Relaxed structures: FePd3Ag

In FePd3Ag, every Pd atom was replaced by Co or Ni. Each began in the structure of FePd3Ag, and the atoms and the lattice relaxed within its symmetry.

FePd3Ag (Cmcm), spin-polarized, relaxed in PBEsol:
{"group": "Cmcm", "cell": {"a": 3.943, "b": 18.74, "c": 3.92}, "sites": [["Ag", "4c", 0, 0.3495, 0.75], ["Fe", "4c", 0, 0.15, 0.75], ["Pd", "4c", 0, 0.0526, 0.25], ["Pd", "4c", 0, 0.2497, 0.25], ["Pd", "4c", 0, 0.4482, 0.25]]}

FeCo3Ag (Cmcm), held on the lattice of FePd3Ag, spin-polarized, relaxed in PBEsol:
{"group": "Cmcm", "cell": {"a": 3.944, "b": 18.739, "c": 3.92}, "sites": [["Ag", "4c", 0, 0.3557, 0.75], ["Co", "4c", 0, 0.0369, 0.25], ["Co", "4c", 0, 0.2499, 0.25], ["Co", "4c", 0, 0.4636, 0.25], ["Fe", "4c", 0, 0.1695, 0.75]]}
